Relaxed structures: amorphous Sn65In26Al9 oxide

A learned potential made each cell by melting and quenching, and DFT then relaxed it at 0 K.

A cell of the glass, with its volume free (Al3In9O64Sn23), relaxed in r2SCAN+rVV10:
99
Lattice="10.8086 0 0 0 10.8086 0 0 0 10.8086" pbc="T T T"
Sn 10.684 5.422 0.12
O 5.561 10.187 0.201
O 3.545 7.901 0.403
O 4.177 1.551 0.51
Sn 10.472 1.803 0.561
Sn 4.552 3.612 0.644
O 6.65 7.611 0.785
O 2.91 4.577 0.97
Sn 8.712 7.855 1.071
O 7.277 0.869 1.204
O 10.533 3.712 1.174
O 10.607 8.458 1.328
O 5.654 5.208 1.374
O 1.481 1.834 1.601
Sn 1.696 7.682 1.633
Sn 2.835 0.389 1.668
Sn 4.833 7.012 1.693
O 0.594 5.905 1.981
In 6.617 9.913 2.055
In 1.561 3.888 2.291
Al 6.943 1.996 2.435
O 5.394 2.838 2.429
O 1.689 9.707 2.375
O 8.573 6.369 2.507
O 8.513 9.257 2.499
O 9.964 0.949 2.593
O 3.126 6.798 2.748
O 4.985 8.864 2.654
O 8.171 3.122 2.885
In 7.044 5.018 3.03
Sn 10.482 9.737 2.999
O 3.543 0.585 3.489
O 6.416 0.825 3.73
O 0.599 7.906 3.733
In 10.134 5.972 3.787
O 5.463 6.317 3.813
O 0.031 3.884 3.913
O 2.977 3.47 3.96
Sn 4.584 2.098 4.136
Sn 9.601 2.254 4.101
In 5.233 8.297 4.57
O 5.586 3.77 4.794
O 8.199 5.024 4.856
Sn 3.963 5.328 4.915
O 1.771 5.574 4.913
O 7.139 9.169 4.867
O 9.946 10.146 4.954
O 0.493 1.726 5.196
O 8.054 2.014 5.507
Sn 1.494 3.587 5.483
O 3.505 7.307 5.528
O 10.058 7.013 5.635
Sn 1.418 7.567 5.568
Sn 6.765 0.226 5.695
O 4.87 1.09 5.911
O 1.857 9.606 5.922
Sn 7.203 3.885 6.09
In 8.742 8.62 6.237
O 4.97 9.345 6.35
Sn 0.302 0.097 6.525
O 3.273 3.972 6.465
O 5.37 5.683 6.556
O 0.067 4.005 6.728
Sn 3.488 10.573 6.848
O 7.668 10.214 7.238
O 2.01 1.039 7.349
In 9.955 5.921 7.449
In 4.548 7.486 7.417
O 1.059 6.969 7.464
O 6.053 3.123 7.571
O 9.866 1.246 7.709
O 8.532 4.079 7.678
O 8.2 7.07 7.677
O 10.176 9.494 7.676
Sn 4.544 4.484 8.046
Sn 10.414 3.023 8.419
O 2.943 8.633 8.433
O 4.316 0.202 8.633
O 3.468 6.066 8.61
Al 2.057 7.095 8.908
O 5.615 8.172 8.999
Sn 8.824 10.573 8.953
O 0.091 4.909 9.056
O 7.25 1.116 9.244
Sn 7.344 3.305 9.196
O 6.344 5.213 9.246
In 2.794 1.484 9.457
O 3.886 3.308 9.455
Sn 7.226 7.1 9.468
O 0.923 2.286 9.743
Sn 4.147 9.362 9.923
O 9.14 2.944 10.007
O 8.302 8.827 10.007
O 1.21 6.931 10.452
O 9.928 0.118 10.589
Al 6.114 1.024 10.639
O 8.901 6.274 10.561
O 2.533 10.448 10.632
O 6.292 2.867 10.797

A cell of the glass, with its volume free (Al3In9O64Sn23), relaxed in r2SCAN+rVV10:
99
Lattice="10.798 0 0 0 10.798 0 0 0 10.798" pbc="T T T"
O 6.916 9.049 0.294
O 4.623 0.358 0.412
Sn 9.711 3.476 0.459
O 5.781 3.043 0.68
Al 5.625 4.821 0.712
Sn 7.972 7.488 0.914
O 1.479 6.406 0.955
In 8.582 0.177 1.156
O 0.772 3.68 1.217
O 10.692 0.624 1.39
O 6.767 5.996 1.404
O 9.989 7.561 1.359
Sn 5.027 9.525 1.413
Sn 3.434 6.94 1.523
In 2.599 2.743 1.604
O 4.086 5.077 1.55
O 8.415 2.282 1.808
O 2.997 8.905 1.813
O 6.634 0.119 2.108
O 9.474 4.78 2.191
Sn 6.234 2.168 2.464
Sn 0.644 5.309 2.465
O 5.089 7.82 2.704
O 4.337 2.503 2.83
O 2.131 1.115 2.883
O 7.921 7.988 2.941
O 6.819 4.001 3.245
O 9.259 10.249 3.196
Sn 0.346 0.473 3.359
O 1.986 4.195 3.353
Sn 9.968 8.269 3.351
Sn 8.711 3.441 3.541
In 6.387 6.309 3.48
O 4.512 10.281 3.526
O 2.693 6.799 3.572
O 0.974 9.27 3.625
O 10.412 2.363 3.851
Sn 3.116 8.803 3.905
O 10.704 6.461 3.964
In 7.231 10.12 3.966
In 3.553 1.295 4.332
O 7.095 1.435 4.322
Sn 3.063 5.018 4.77
O 4.894 5.665 4.881
O 7.273 6.157 5.339
O 9.471 8.462 5.318
O 0.663 0.639 5.396
O 3.114 3.102 5.452
O 8.826 3.402 5.518
O 6.62 8.988 5.536
Al 10.371 2.236 5.682
O 3.611 9.004 5.865
O 4.652 0.969 6.026
In 0.148 6.9 6.073
O 9.162 0.954 6.196
O 5.982 3.381 6.202
O 1.883 5.791 6.237
Sn 7.446 2.019 6.339
Al 5.913 5.183 6.298
Sn 7.877 7.659 6.62
O 0.952 8.738 6.674
Sn 5.257 9.967 6.717
Sn 10.367 10.186 6.671
O 0.274 3.217 6.938
Sn 4.221 2.704 7.099
O 9.359 6.341 7.205
O 4.251 4.749 7.271
O 6.769 0.396 7.437
O 6.712 6.054 7.724
O 8.947 9.128 7.663
O 2.705 1.597 7.92
O 7.822 3.057 8.084
Sn 2.603 5.585 8.12
O 3.758 7.201 8.131
O 6.406 8.549 8.131
In 2.418 8.848 8.09
O 0.344 0.406 8.263
O 4.177 9.982 8.39
Sn 1.015 2.526 8.585
In 8.541 5.029 8.594
O 1.23 7.048 8.845
O 4.975 2.135 8.923
Sn 5.465 7.056 9.138
In 7.732 9.997 9.091
O 2.172 4.057 9.185
Sn 3.555 0.659 9.602
Sn 6.738 2.589 9.723
O 5.42 5.229 9.845
O 10.29 2.093 9.917
O 10.35 4.884 9.851
O 8.72 6.972 9.91
O 2.056 9.875 9.913
Sn 0.404 0.148 10.307
O 7.553 0.899 10.251
Sn 10.761 6.78 10.337
O 7.945 4.067 10.447
O 9.525 9.808 10.412
O 2.071 1.681 10.543
O 4.545 7.832 10.794

A cell of the glass, with its volume free (Al3In9O64Sn23), relaxed in r2SCAN+rVV10:
99
Lattice="10.7502 0 0 0 10.7502 0 0 0 10.7502" pbc="T T T"
O 5.116 6.309 0.115
O 2.811 7.037 0.114
O 1.73 9.675 0.104
Sn 4.816 3.009 0.81
O 0.701 3.99 0.782
Sn 6.144 10.547 0.872
Sn 9.824 5.16 0.976
O 7.693 6.665 1.244
Sn 4.218 7.795 1.296
O 0.163 0.615 1.473
O 10.645 6.877 1.644
Sn 1.496 2.314 1.789
In 8.993 8.37 1.758
O 8.014 10.23 1.813
O 5.94 1.456 1.974
Sn 1.54 9.871 2.075
O 3.322 3.171 2.23
O 5.601 4.322 2.414
O 5.108 9.377 2.359
O 8.828 4.442 2.498
O 2.602 8.258 2.6
O 2.523 0.654 2.847
O 10.677 9.107 2.933
Sn 7.227 5.475 2.996
O 4.849 6.784 3.017
In 9.497 0.719 3.096
O 0.179 2.434 3.238
Sn 3.837 4.903 3.31
O 1.881 5.243 3.448
In 0.987 7.153 3.442
Al 6.449 1.038 3.647
O 8.177 7.192 3.681
O 7.922 2.011 3.766
Sn 5.326 8.65 4.193
O 6.815 10.043 4.248
O 5.118 1.221 4.735
Sn 3.18 0.652 4.832
In 0.718 3.694 4.795
O 2.59 2.593 4.947
O 9.542 10.52 4.947
O 7.234 4.913 5.004
O 9.668 4.639 5.133
O 3.822 9.485 5.119
O 4.162 5.017 5.26
O 0.154 7.051 5.302
Sn 8.886 6.467 5.447
Sn 8.336 3.069 5.489
O 5.931 7.429 5.601
O 1.56 10.46 5.624
O 10.189 2.345 5.925
Sn 7.918 9.995 5.961
O 7.41 1.28 6.232
O 5.429 3.082 6.437
O 1.701 4.589 6.417
O 2.769 7.285 6.373
Sn 3.435 3.479 6.544
O 8.385 8.109 6.489
In 10.73 0.543 6.615
Al 5.596 1.191 6.631
Sn 4.595 6.472 6.639
O 3.776 1.032 6.868
Sn 1.078 6.36 7.071
In 2.495 9.261 7.066
O 6.158 10.038 7.074
O 9.745 6.122 7.377
O 8.135 3.226 7.638
O 9.131 10.333 7.697
O 4.389 4.929 7.985
O 0.758 8.152 8.078
Sn 6.108 3.687 8.239
O 7.147 5.442 8.292
O 1.271 0.255 8.396
O 5.91 1.683 8.432
O 2.841 2.813 8.358
O 4.637 7.339 8.457
In 9.244 8.227 8.471
O 0.103 3.557 8.565
Sn 9.25 4.634 8.622
O 3.773 9.822 8.613
In 7.949 1.123 8.666
Sn 5.72 9.049 8.817
O 1.994 5.77 8.885
Sn 3.243 0.957 9.017
O 7.352 7.839 9.337
Sn 1.665 3.826 9.685
Al 3.729 5.954 9.658
O 6.953 10.43 9.812
O 9.479 1.469 9.937
O 10.11 6.228 9.919
Sn 0.161 0.18 10.155
Sn 6.951 6.017 10.232
O 6.057 3.861 10.255
In 0.952 7.636 10.257
O 8.418 4.464 10.444
O 9.96 9.039 10.369
O 1.78 1.805 10.541
O 3.436 4.311 10.547
O 4.426 1.197 10.688
O 5.078 9.05 10.746

A cell of the glass, with its volume free (Al3In9O62Sn22), relaxed in r2SCAN+rVV10:
96
Lattice="10.7385 0 0 0 10.7385 0 0 0 10.7385" pbc="T T T"
Sn 2.849 3.313 0.306
In 9.192 8.489 0.472
Sn 5.399 0.504 0.7
Al 3.942 6.365 0.695
O 0.937 3.049 0.83
Sn 6.784 6.097 0.868
O 3.78 1.709 1.169
O 6.756 2.004 1.157
Al 10.603 0.608 1.271
O 8.634 6.749 1.461
O 3.323 4.957 1.589
O 5.21 7.202 1.635
O 9.233 10.198 1.602
O 1.25 10.616 2.106
O 9.807 1.796 2.31
O 6.398 4.686 2.28
O 4.953 10.394 2.41
O 9.131 4.267 2.67
Sn 0.203 3.36 2.805
O 0.698 5.37 2.79
In 2.904 1.039 2.938
In 7.774 2.705 2.868
O 10.127 8.222 3.01
Sn 9.569 6.187 3.134
O 2.518 7.394 3.105
In 4.402 8.531 3.112
O 2.148 3.085 3.258
Sn 2.646 5.212 3.535
Sn 9.028 10.07 3.584
Sn 1.163 8.92 3.696
O 7.651 0.787 3.844
O 7.704 6.755 3.898
O 2.869 9.925 4.021
Sn 6.166 5.385 4.145
O 4.796 6.873 4.321
O 4.407 4.264 4.462
O 10.704 10.636 4.455
O 7.249 3.769 4.759
O 3.728 1.42 4.912
O 10.533 3.062 4.891
O 9.787 5.984 5.194
O 8.177 9.178 5.159
O 1.775 5.282 5.382
O 5.316 9.498 5.383
O 0.621 8.187 5.469
Al 4.365 2.897 5.611
In 6.834 0.197 5.691
Sn 8.347 7.261 5.812
Sn 3.447 10.395 5.937
O 3.21 8.383 6.05
In 10.678 1.263 6.055
O 6.556 6.22 6.149
O 5.838 2.038 6.303
Sn 10.723 4.471 6.338
Sn 4.995 7.515 6.254
Sn 1.823 7.022 6.497
O 8.497 1.571 6.632
Sn 7.457 3.319 6.71
O 1.841 0.556 6.809
O 3.789 6.068 7.072
O 3.765 3.341 7.221
O 8.852 4.651 7.287
O 0.259 2.863 7.591
O 0.537 5.943 7.635
O 8.244 7.642 7.75
O 7.119 10.301 7.655
O 10.315 10.678 7.789
O 4.052 10.446 7.883
O 6.303 4.01 8.222
O 5.168 7.987 8.217
O 2.065 7.873 8.335
In 4.226 1.705 8.427
Sn 4.37 4.861 8.533
Sn 8.62 0.555 8.585
Sn 1.269 0.409 8.811
In 8.863 6.035 9.036
Sn 6.807 8.826 8.972
O 8.493 2.408 9.302
Sn 3.573 8.837 9.311
O 2.329 2.059 9.386
O 5.945 1.22 9.572
O 2.565 4.916 9.639
Sn 1.216 6.484 9.612
In 10.58 3.088 9.674
O 10.377 7.679 9.807
O 4.616 3.359 9.99
O 10.473 5.093 10.019
O 8.15 9.95 9.997
Sn 6.721 3.063 10.099
O 2.274 10.085 10.074
O 10.567 0.925 10.243
O 5.112 5.899 10.182
O 7.471 7.39 10.175
O 5.259 9.478 10.347
O 7.726 4.713 10.485
O 2.777 7.444 10.729

A cell of the glass, with its volume free (Al3In9O64Sn23), relaxed in r2SCAN+rVV10:
99
Lattice="10.7659 0 0 0 10.7659 0 0 0 10.7659" pbc="T T T"
O 4.262 0.67 0.085
Sn 3.853 2.739 0.218
O 5.577 6.578 0.196
Sn 10.722 7.401 0.195
O 1.59 8.644 0.256
O 3.201 4.605 0.496
O 5.849 2.925 0.633
O 8.06 0.44 0.69
O 9.074 6.206 0.682
O 9.805 9.117 0.903
O 8.475 3.14 1.046
O 0.129 1.138 1.05
O 5.618 9.568 1.337
O 0.265 4.22 1.371
Sn 7.874 9.411 1.547
O 2.598 10.502 1.475
O 3.281 7.007 1.556
Sn 5.321 7.541 1.879
Sn 9.133 4.807 2.031
O 0.702 6.8 2.021
O 2.74 2.479 2.082
In 2.086 5.123 2.185
Al 4.34 10.699 2.207
Sn 1.979 8.434 2.311
Sn 6.708 2.769 2.437
O 7.362 7.638 2.417
Sn 1.345 0.794 2.655
O 5.761 0.952 2.703
O 7.289 4.686 2.828
O 3.911 9.047 2.939
O 0.729 9.725 3.303
O 8.358 9.931 3.442
O 4.935 6.527 3.511
O 5.205 3.43 3.636
O 3.35 0.674 3.834
O 9.953 4.468 3.827
O 7.991 2.06 3.878
O 0.684 2.051 4.005
Sn 3.418 2.706 4.071
O 2.609 4.542 4.14
In 6.814 0.233 4.387
O 2.118 7.831 4.383
Sn 7.928 8.155 4.414
O 6.017 8.962 4.432
O 9.998 7.657 4.507
In 6.054 5.169 4.644
Sn 4.169 8.088 4.696
Sn 9.71 2.457 4.795
Al 0.683 8.816 5.03
O 7.826 6.24 5.094
Sn 9.889 5.78 5.359
O 1.399 10.394 5.772
O 4.672 6.673 5.986
In 3.483 0.234 6.123
O 5.955 0.917 6.091
O 3.085 2.278 6.059
In 3.079 5.296 6.124
O 9.301 0.984 6.191
O 5.05 4.19 6.222
O 1.052 6.054 6.18
O 7.961 9.197 6.169
O 9.827 3.789 6.281
O 3.869 9.069 6.405
O 10.634 8.769 6.79
O 9.493 6.214 7.271
Sn 0.094 10.731 7.259
Sn 7.348 0.549 7.485
O 0.53 1.925 7.63
Sn 8.812 8.165 7.642
In 5.134 7.974 7.71
Al 9.718 2.842 7.85
O 2.129 4.387 7.786
O 7.936 2.543 7.895
Sn 2.517 2.458 8.059
Sn 0.501 5.616 8.107
O 7.057 7.144 8.074
O 6.086 9.79 8.113
O 2.977 0.483 8.241
In 5.53 4.551 8.16
O 4.22 6.199 8.437
O 8.98 10.291 8.43
O 4.288 3.042 8.99
O 10.357 4.083 9.061
O 0.655 10.416 9.297
O 6.573 1.071 9.366
O 9.558 7.546 9.37
O 7.111 4.578 9.475
O 9.53 1.892 9.667
O 1.294 6.374 9.744
O 4.049 8.899 9.717
Sn 7.503 2.688 10.043
O 1.981 2.285 10.085
In 7.492 6.634 10.073
Sn 5.773 10.106 10.071
Sn 2.559 10.273 10.074
In 3.438 6.504 10.28
O 7.324 8.79 10.434
Sn 9.737 10.731 10.419
Sn 0.187 2.888 10.72
